Relaxed structures: amorphous Hf50La39Si11 oxynitride with 26% N

A learned potential made each cell by melting and quenching, and DFT then relaxed it at 0 K.

A cell of the glass, with its volume free (Hf19La16N16O46Si4), relaxed in r2SCAN+rVV10:
101
Lattice="11.4841 0 0 0 11.4841 0 0 0 11.4841" pbc="T T T"
La 8.577 4.361 0.13
O 2.995 10.346 0.141
O 3.183 4.642 0.214
Hf 2.433 8.447 0.443
Hf 4.66 6.035 0.635
O 4.458 7.982 0.566
O 0.57 9.223 0.725
N 7.352 9.692 0.735
N 10.312 0.387 0.789
O 1.769 1.462 0.824
Hf 11.374 2.082 1.126
O 1.216 6.745 1.341
O 0.645 4.067 1.437
O 6.436 5.7 1.405
Hf 10.809 7.784 1.442
La 5.172 10.422 1.354
N 5.143 2.513 1.522
Hf 8.856 10.922 1.769
O 9.725 6.032 1.86
La 7.706 7.539 2.097
O 8.612 3.24 2.248
La 1.357 10.926 2.269
La 2.991 3.38 2.41
N 9.547 9.1 2.384
O 2.715 8.771 2.517
O 7.219 0.476 2.597
N 3.669 5.761 2.685
Hf 6.767 2.577 2.756
N 0.055 2.09 3.256
Hf 1.925 6.897 3.301
La 10.575 4.282 3.366
O 0.042 7.877 3.442
O 3.466 11.152 3.392
N 5.576 8.179 3.568
O 9.475 11.373 3.703
O 6.2 4.203 3.834
Hf 5.368 6.047 3.782
O 1.077 5.369 4.313
Hf 3.926 9.362 4.26
Hf 10.365 9.489 4.278
O 7.976 6.976 4.437
O 6.284 1.854 4.599
N 0.477 10.756 4.631
Hf 7.578 0.233 4.668
Hf 10.888 1.083 4.911
O 3.517 3.209 4.904
O 2.688 7.784 4.952
N 5.9 10.431 5.027
Hf 6.839 8.506 5.212
O 8.453 9.758 5.301
La 2.86 1.015 5.644
N 8.909 1.48 5.643
Hf 5.392 3.54 5.671
N 5.053 5.727 5.714
La 9.974 6.395 5.84
O 9.737 4.02 6.035
O 10.67 8.563 6.043
O 3.481 10.097 6.12
La 2.682 5.506 6.224
N 0.563 1.756 6.582
Si 8.721 2.851 6.589
O 7.184 3.477 6.728
La 1.329 9.259 6.749
Hf 5.356 10.653 6.942
N 4.748 1.141 6.994
O 6.121 8.54 7.056
O 0.273 5.646 7.214
O 8.639 7.024 7.527
O 4.634 4.122 7.737
O 2.383 7.381 7.677
La 8.924 9.61 7.729
Si 0.523 0.661 7.877
O 10.747 11.103 7.859
O 7.076 11.243 7.871
O 1.93 11.292 7.999
La 6.329 6.32 8.124
O 9.04 2.523 8.19
La 11.243 3.648 8.376
La 6.315 1.977 8.507
O 10.943 8.054 8.708
Hf 0.935 6.697 8.856
O 0.449 1.444 9.338
N 1.769 4.6 9.318
Hf 9.38 6.893 9.533
Hf 3.774 4.308 9.572
O 8.027 5.407 9.613
O 7.543 8.222 9.614
La 9.589 0.934 10.015
O 5.049 5.78 10.108
O 8.989 10.239 10.078
La 2.792 0.717 10.241
N 4.431 2.511 10.169
N 10.916 5.758 10.303
O 2.092 7.078 10.51
Si 8.125 9.117 10.854
O 7.09 2.359 10.968
O 10.348 2.952 11.044
O 5.29 0.389 11.155
Si 5.505 2.021 11.425
Hf 1.167 5.228 11.354
O 9.232 7.91 11.386

A cell of the glass, with its volume free (Hf19La14N16O45Si5), relaxed in r2SCAN+rVV10:
99
Lattice="11.1176 0 0 0 11.1176 0 0 0 11.1176" pbc="T T T"
O 0.181 3.392 0.041
Hf 8.748 6.232 0.014
Hf 6.392 0.324 0.111
N 10.356 10.485 0.446
O 2.763 3.679 0.509
Si 0.951 10.301 0.529
O 8.577 4.403 0.602
O 4.061 7.305 0.941
N 1.772 0.539 1.038
La 9.572 1.787 0.967
O 4.884 4.867 0.96
O 1.629 6.037 1.036
O 5.17 1.941 1.069
O 10.178 7.213 1.15
O 1.564 8.902 1.237
N 7.274 7.006 1.387
O 5.056 10.067 1.417
O 7.573 0.405 1.799
Hf 0.909 4.135 1.807
La 8.655 9.299 1.869
Hf 3.544 8.937 2.192
Hf 4.019 3.347 2.268
Hf 5.691 6.221 2.342
O 10.228 3.33 2.667
O 6.622 4.387 2.696
Hf 0.685 7.418 2.741
Hf 1.478 0.89 2.983
N 2.047 2.814 2.96
La 8.929 5.377 3.123
La 5.68 0.383 3.242
O 10.62 0.881 3.161
O 0.266 5.527 3.196
O 10.658 8.999 3.267
O 5.031 8.078 3.37
O 2.96 10.628 3.532
N 3.733 4.923 3.585
N 2.494 7.818 3.592
O 4.649 2.272 3.888
O 8.267 10.002 4.231
O 7.792 1.606 4.345
Hf 9.811 2.324 4.543
O 8.608 7.334 4.464
O 5.869 6.105 4.555
Hf 3.774 6.632 4.634
La 6.326 3.733 4.853
N 8.821 4.045 5.056
O 0.4 7.522 5.069
Hf 9.83 8.779 5.161
La 6.539 8.188 5.325
La 2.53 3.523 5.39
La 2.068 9.424 5.429
O 0.641 2.014 5.515
O 5.918 10.689 5.556
Hf 7.836 0.162 5.728
O 0.001 10.302 5.965
O 2.602 5.897 6.245
O 4.14 8.022 6.315
O 9.379 1.369 6.47
O 4.613 3.146 6.614
O 8.46 9.508 6.654
Hf 0.574 6.62 6.802
O 6.929 6.667 7.142
O 9.764 7.274 7.069
Hf 0.378 0.842 7.23
O 0.199 4.701 7.163
La 8.908 4.97 7.157
O 6.669 1.605 7.458
N 2.311 10.877 7.575
La 4.883 10.685 7.738
N 1.467 8.118 7.814
Si 5.618 2.937 7.881
Hf 3.359 6.939 7.992
N 6.696 4.216 8.195
Hf 8.238 8.224 8.265
O 6.431 9.109 8.277
O 1.273 2.329 8.514
Si 6.355 5.887 8.522
Hf 8.562 1.71 8.565
Si 2.067 9.531 8.587
O 9.648 3.298 8.718
N 10.06 0.343 8.775
O 3.499 8.788 9.093
O 4.784 2.618 9.224
Hf 0.41 4.094 9.209
N 4.821 6.159 9.223
N 2.037 5.661 9.276
N 7.524 6.639 9.546
O 9.736 8.777 9.501
O 10.293 5.766 9.706
N 1.065 9.949 9.921
Si 10.397 10.25 9.86
O 4.813 11.076 9.967
La 2.925 1.563 10.247
La 0.623 7.391 10.349
N 7.682 1.679 10.371
La 5.651 8.33 10.54
La 6.499 3.684 10.909
O 7.401 9.736 10.884
Hf 3.277 5.568 10.997

A cell of the glass, with its volume free (Hf20La14N16O45Si4), relaxed in r2SCAN+rVV10:
99
Lattice="11.294 0 0 0 11.294 0 0 0 11.294" pbc="T T T"
O 1.85 6.027 0.061
Si 8.549 8.606 0.235
La 5.585 6.369 0.27
O 1.002 8.409 0.282
O 0.319 0.548 0.365
O 3.747 8.691 0.522
Hf 5.212 2.377 0.593
O 6.989 8.646 0.818
La 9.365 1.034 0.899
O 11.034 4.707 1.239
O 9.279 7.764 1.423
La 2.172 4.358 1.695
Hf 2.339 7.795 1.798
O 5.325 11.257 1.786
O 8.591 3.768 2.024
O 3.744 6.134 2.015
O 2.861 1.746 2.405
Si 10.147 4.005 2.367
N 5.844 2.548 2.602
O 10.805 2.52 2.636
O 8.511 0.08 2.798
N 6.563 6.444 2.815
Hf 7.619 8.164 2.802
O 1.304 9.31 2.85
Hf 6.812 4.345 3.075
O 1.068 6.65 3.119
Hf 6.61 0.578 3.207
La 3.524 10.566 3.315
O 3.58 8.235 3.465
Hf 1.195 1.711 3.632
O 10.333 4.782 3.832
Hf 4.627 6.498 3.913
N 6.582 9.624 3.876
Hf 4.205 2.644 4.066
Hf 0.081 8.278 4.149
N 1.973 3.479 4.246
N 5.041 4.54 4.237
N 9.215 8.095 4.161
O 5.044 0.812 4.474
O 7.88 4.362 4.703
O 10.921 0.846 4.844
Hf 1.042 5.312 4.806
O 2.343 0.73 4.904
Hf 9.163 6.157 5.011
O 7.587 1.083 5.17
La 9.467 2.59 5.28
O 2.835 6.097 5.253
Si 5.737 9.137 5.263
La 8.767 10.321 5.332
O 4.313 9.924 5.533
N 11.015 6.711 5.613
N 5.466 7.5 5.765
N 0.613 9.179 5.939
O 4.625 2.73 6.093
La 3.018 8.15 6.389
O 0.313 4.275 6.452
O 6.677 9.778 6.505
La 5.862 4.751 6.748
O 8.336 5.69 6.741
La 0.928 0.143 6.78
La 5.794 0.875 6.828
La 2.48 3.259 6.952
N 10.3 2.198 7.42
Hf 11.166 7.855 7.457
O 9.082 8.338 7.453
O 8.431 0.139 7.802
O 2.578 1.251 7.969
Hf 6.05 8.356 7.95
O 6.677 2.85 8.117
O 3.877 4.677 8.068
Hf 10.786 4.032 8.333
O 1.756 7.567 8.319
O 10.641 6.123 8.427
Si 9.677 1.064 8.471
N 4.284 8.959 8.543
Hf 8.527 6.274 8.638
O 6.497 6.498 8.623
N 10.737 11.08 8.839
Hf 9.03 9.731 8.979
N 1.248 3.772 9.25
O 6.974 9.554 9.256
O 10.813 8.585 9.375
N 8.969 4.548 9.556
O 9.162 1.795 9.848
Hf 2.897 4.92 9.842
Hf 7.548 3.103 9.87
Hf 2.861 8.367 9.864
O 2.083 10.279 9.93
O 4.017 6.632 10.076
La 2.15 1.491 10.239
O 8.566 7.588 10.235
O 4.346 1.003 10.665
Hf 0.214 10.098 10.67
La 10.913 6.509 11.003
La 5.459 10.364 10.951
N 9.258 10.061 11.107
O 6.974 1.557 11.208
N 3.554 3.624 11.245
O 6.305 4.095 11.231

A cell of the glass, with its volume free (Hf19La16N16O46Si4), relaxed in r2SCAN+rVV10:
101
Lattice="11.4566 0 0 0 11.4566 0 0 0 11.4566" pbc="T T T"
N 5.872 0.518 0.385
N 2.843 10.6 0.643
O 9.764 6.737 0.665
La 8.448 0.284 0.888
N 6.046 3.473 0.969
Hf 3.819 4.226 0.951
Hf 11.377 5.503 0.981
O 9.839 9.887 1.082
Hf 4.71 10.05 1.094
O 10.324 3.884 1.2
O 1.968 5.075 1.174
N 3.723 2.165 1.326
Si 5.452 1.907 1.366
Si 5.208 6.572 1.496
O 4.67 8.108 1.688
O 6.795 6.61 1.921
La 8.093 4.594 2.045
La 1.102 9.285 1.961
La 8.583 8.226 2.333
O 8.549 2.018 2.421
N 4.341 5.524 2.626
O 7.437 10.387 2.565
O 5.859 1.515 3.013
La 2.966 0.825 3.124
N 0.084 5.498 3.093
N 4.394 10.417 3.121
O 2.221 7.614 3.164
O 0.797 0.057 3.34
La 10.987 2.948 3.323
Hf 2.073 5.646 3.456
O 10.723 8.61 3.492
O 2.735 3.536 3.943
Hf 6.13 10.946 3.931
O 6.656 4.052 4.048
O 8.872 6.597 3.964
La 4.365 8.061 4.147
O 9.17 3.804 4.213
Hf 7.72 2.258 4.273
Hf 4.637 4.216 4.326
Hf 10.849 6.85 4.611
O 9.524 1.187 4.797
La 10.754 10.566 4.895
O 6.342 9.246 5.05
O 4.121 5.832 5.288
O 6.815 0.735 5.373
O 1.353 6.168 5.364
O 0.139 3.199 5.758
La 7.982 5.362 5.863
N 3.946 0.165 6.057
O 4.904 3.108 6.065
O 10.102 5.889 6.187
O 10.953 8.432 6.155
N 3.41 8.502 6.241
O 7.978 2.82 6.37
O 0.127 0.619 6.472
La 2.176 1.993 6.497
Hf 10.036 2.184 6.476
Si 6.859 8.898 6.601
N 8.503 9.404 6.682
Hf 5.431 1.279 6.819
Hf 2.862 6.669 6.789
O 6.748 7.286 6.86
O 2.521 4.278 7.201
Si 9.876 8.613 7.355
Hf 3.715 10.051 7.449
La 0.272 4.934 7.527
N 6.009 9.812 7.829
O 9.605 3.869 7.993
N 9.555 1.143 8.225
O 3.939 2.002 8.165
Hf 4.285 4.021 8.151
O 1.439 6.775 8.17
O 1.848 10.61 8.214
Hf 8.291 10.972 8.15
O 4.196 6.079 8.284
O 10.353 9.937 8.283
Hf 0.101 0.248 8.546
N 6.758 0.977 8.494
O 6.331 4.001 8.459
O 9.655 7.478 8.51
Hf 7.965 2.673 8.559
O 1.117 1.975 8.711
La 5.739 7.617 9.285
O 3.452 8.539 9.348
O 4.019 11.129 9.507
La 9.359 5.457 9.859
Hf 5.956 11.071 9.933
O 8.147 10.543 10.076
N 3.99 3.82 10.216
La 2.425 6.472 10.239
La 2.94 1.638 10.298
O 7.259 6.088 10.28
Hf 2.2 9.85 10.275
O 8.054 3.448 10.405
O 0.198 5.346 10.382
O 0.375 10.97 10.4
La 10.38 8.914 10.549
Hf 6.119 4.428 10.576
O 5.828 9.323 10.945
N 1.142 8.33 11.215
N 4.815 5.961 11.43

A cell of the glass, with its volume free (Hf19La16N16O46Si4), relaxed in r2SCAN+rVV10:
101
Lattice="11.331 0 0 0 11.331 0 0 0 11.331" pbc="T T T"
La 4.147 2.384 0.04
N 1.901 1.486 0.437
Hf 11.172 7.924 0.366
O 6.949 1.111 0.628
Hf 8.208 7.758 0.574
Si 3.439 7.505 0.703
O 10.795 3.608 0.8
O 10.003 0.937 0.937
N 9.716 9.328 0.916
N 1.855 8.024 1.025
La 5.517 10.572 1.133
La 8.458 2.689 1.437
La 5.623 5.5 1.4
O 3.309 3.995 1.609
N 10.17 6.465 1.607
O 3.185 10.437 1.617
La 1.189 5.144 1.837
O 4.109 7.236 2.202
Hf 2.165 0.762 2.329
Hf 10.075 10.717 2.27
N 7.302 7.289 2.42
O 0.712 10.598 2.377
N 4.162 1.45 2.696
O 7.883 4.515 2.767
O 8.095 10.539 3.035
Hf 9.064 6.136 3.197
La 2.341 8.988 3.326
Hf 3.533 3.309 3.481
O 5.25 4.337 3.545
N 5.269 9.769 3.509
N 1.421 2.366 3.595
N 9.279 2.03 3.94
O 10.864 5.043 3.924
Hf 7.068 8.844 3.887
O 2.546 5.161 4.091
Hf 10.995 3.1 4.33
O 9.121 7.91 4.331
Hf 4.77 0.159 4.405
O 2.526 11.201 4.39
La 4.584 6.427 4.515
O 10.223 10.374 4.451
O 0.39 8.166 4.65
O 6.549 1.107 4.708
Hf 8.445 0.332 4.798
La 7.021 3.45 4.833
Si 10.284 8.825 5.029
O 6.387 7.569 5.435
Hf 1.984 1.461 5.505
O 3.718 2.332 5.464
O 3.079 7.792 5.612
O 7.5 9.959 5.579
O 8.543 5.213 5.778
La 1.061 6.062 5.788
N 0.425 3.047 6.241
O 5.684 5.037 6.189
O 4.369 10.695 6.264
O 9.936 8.923 6.617
O 9.118 0.367 6.792
Hf 7.221 6.297 6.797
O 7.568 2.48 7.023
Hf 4.055 8.792 7.111
O 1.79 0.995 7.451
Hf 7.808 9.712 7.532
La 9.644 3.663 7.599
O 0.468 7.307 7.602
O 2.301 4.925 7.706
Si 8.159 1.221 7.879
La 0.226 10.41 7.965
Hf 1.627 3.044 8.129
La 4.66 4.637 8.231
N 7.778 7.713 8.177
O 5.723 9.44 8.16
La 4.776 0.503 8.258
N 4.544 7.051 8.305
O 2.691 9.47 8.349
N 7.101 0.136 8.536
O 7.144 4.952 8.486
O 10.069 5.561 8.566
Hf 9.953 7.642 8.61
O 9.412 9.73 8.882
O 9.157 1.777 9.048
O 3.515 2.683 8.968
La 2.107 6.951 9.236
N 0.203 3.358 9.465
Hf 5.911 7.96 9.603
O 0.408 8.666 9.833
O 0.181 0.175 9.94
Si 7.129 4.956 10.123
O 4.289 0.176 10.48
N 9.61 7.076 10.518
O 5.817 4.039 10.583
Hf 10.368 5.072 10.599
La 8.607 11.111 10.566
O 8.447 4.228 10.753
N 6.809 6.471 10.823
La 2.229 10.344 10.83
Hf 0.127 1.912 10.984
O 0.791 5.95 10.955
O 7.045 9.23 11.012
O 4.309 8.576 11.077
O 3.616 6.113 11.212

A cell of the glass, with its volume free (Hf20La14N16O45Si4), relaxed in r2SCAN+rVV10:
99
Lattice="11.2 0 0 0 11.2 0 0 0 11.2" pbc="T T T"
O 2.211 1.797 0.012
O 10.463 1.139 0.125
Hf 6.526 2.278 0.072
Hf 5.299 5.173 0.228
N 11.074 6.974 0.4
La 1.719 5.512 0.535
O 5.318 7.591 0.499
O 9.504 3.716 0.944
O 2.784 8.024 0.93
O 7.243 9.916 1.207
O 8.614 7.263 1.388
O 5.353 3.413 1.466
Si 4.093 7.455 1.703
O 0.008 9.335 1.671
N 7.381 1.395 1.776
Hf 8.272 5.082 1.896
N 3.9 5.766 1.913
Hf 2.269 1.986 2.043
O 1.146 3.705 2.03
Hf 6.847 8.092 2.004
La 9.811 1.772 2.186
Hf 10.484 7.471 2.256
O 0.826 0.766 2.363
O 6.534 6.054 2.375
Si 7.449 11.011 2.416
O 3.997 1.004 2.631
O 1.073 6.479 2.84
N 4.807 8.42 2.942
O 8.943 10.909 3.16
Hf 5.902 1.926 3.292
O 7.261 3.751 3.286
Hf 5.124 4.993 3.329
N 9.676 5.694 3.354
Hf 0.451 10.217 3.438
Hf 0.268 4.816 3.629
N 6.227 11.006 3.595
N 2.268 9.607 3.704
O 7.493 8.254 3.847
Hf 4.134 10.44 3.912
O 4.529 3.267 4.114
O 1.881 2.542 4.151
O 10.786 8.52 4.213
O 10.499 2.987 4.275
O 4.451 6.245 4.683
La 2.303 7.51 4.664
Si 0.526 2.104 4.906
O 0.104 0.527 4.956
Hf 5.812 7.811 5.042
O 6.615 1.842 5.269
O 0.693 5.522 5.425
O 3.435 0.412 5.496
La 8.163 3.539 5.459
O 7.216 6.013 5.488
La 9.278 7.335 5.545
La 7.981 10.91 5.531
O 4.648 9.368 5.634
La 3.368 2.806 6.011
O 7.432 8.695 6.283
O 9.086 1.556 6.515
O 0.804 2.517 6.458
O 2.177 8.676 6.806
Si 6.556 5.851 7.041
N 5.375 7.098 7.041
Hf 10.95 0.748 7.192
N 6.546 4.13 7.247
Hf 3.335 10.505 7.195
O 10.043 10.133 7.326
O 10.566 7.277 7.508
O 2.712 4.574 7.595
La 0.418 5.088 7.774
O 4.012 1.285 7.895
O 7.103 10.758 7.873
La 6.24 1.701 7.979
Hf 0.538 8.916 8.038
Hf 6.586 8.631 8.087
N 1.504 10.971 8.09
N 7.512 6.48 8.339
La 3.48 6.846 8.477
O 4.618 9.4 8.637
O 9.523 4.5 8.946
N 10.753 1.568 8.956
Hf 7.445 4.48 9.2
N 1.445 7.651 9.366
La 3.226 3.224 9.504
O 7.738 8.904 9.743
La 8.758 10.966 9.707
O 8.103 2.384 9.898
N 5.617 3.534 9.903
O 0.779 4.04 9.975
O 10.964 9.833 9.985
Hf 0.923 0.44 10.143
La 9.119 7.045 10.122
Hf 10.217 3.063 10.248
N 3.64 5.382 10.294
O 5.871 0.649 10.408
La 4.581 10.02 10.942
O 2.342 10.326 10.865
N 7.436 5.287 11.099
Hf 1.083 8.639 11.146
